Cubic FrKTiCl6 from first principles

This crystal was derived from Fr2TiCl6 (Fm-3m; itself a constructed crystal) by replacing 50% of the Fr by Cs in an ordered pattern, then replacing Cs by K.

Structure relaxed by r2SCAN in a DFT program. Relaxed separately: the hybrid HSE06, PBEsol and the machine-learned potential PET-MAD-S 1.6.

Computing times, on virtual CPUs of a shared Intel Xeon server
Method | k-points | One run
r2SCAN | 5×5×5 | 71 s on 1 CPU
PBEsol | 5×5×5 | 38 s on 1 CPU
DD-r2SCANH | 3×3×3 | 99 s on 2 CPUs
HSE06 | 2×2×2 | 50 s on 1 CPU
PET-MAD-S 1.6 | n/a | under 1 s on 1 CPU
One run is the wall time to compute the 9-atom cell from scratch, at fixed geometry with those k-points, plus any analysis of its bands, orbitals and charges, which differs between methods. One run of DD-r2SCANH leaves out the run for its permittivity. Semilocal runs correct the energies, forces and stresses of HSE06 for a coarse k-mesh, and a single run's time leaves them out.

The HSE06 k-mesh is coarse, which can put its gap about 0.05 eV off.

Band gap (eV): r2SCAN gives 2.52, HSE06 gives 3.65, PBEsol gives 2.20
Formation energy (eV/atom): r2SCAN gives −2.096, HSE06 gives −1.949, PBEsol gives −1.873, PET-MAD-S 1.6 gives −2.135
Volume per atom (Å³): r2SCAN gives 29.60, HSE06 gives 30.84, PBEsol gives 28.44, PET-MAD-S 1.6 gives 28.89
Bulk modulus (GPa): HSE06 gives 10, PBEsol gives 12, PET-MAD-S 1.6 gives 17
Harmonic-mean electron mass (m_e): PBEsol gives 2.375
Long-wavelength refractive index: r2SCAN gives 1.75, PBEsol gives 1.83

In r2SCAN the gap is nearly direct; the valence edge is mainly Cl p; the conduction edge is mainly Ti d. The hybrid DD-r2SCANH in a DFT program disagrees on the band gap, giving 5.22 eV.

At 0 K, r2SCAN finds no imaginary vibration at the zone centre.

data_FrKTiCl6
_symmetry_space_group_name_H-M 'F-43m'
_symmetry_Int_Tables_number 216
_cell_length_a 10.214
_cell_length_b 10.214
_cell_length_c 10.214
_cell_angle_alpha 90
_cell_angle_beta 90
_cell_angle_gamma 90
loop_
_atom_site_label
_atom_site_fract_x
_atom_site_fract_y
_atom_site_fract_z
Cl1 0 0 0.2305
Ti1 0 0 0
K1 0.25 0.25 0.75
Fr1 0.25 0.25 0.25

Ti has 6 Cl at 2.35 Å.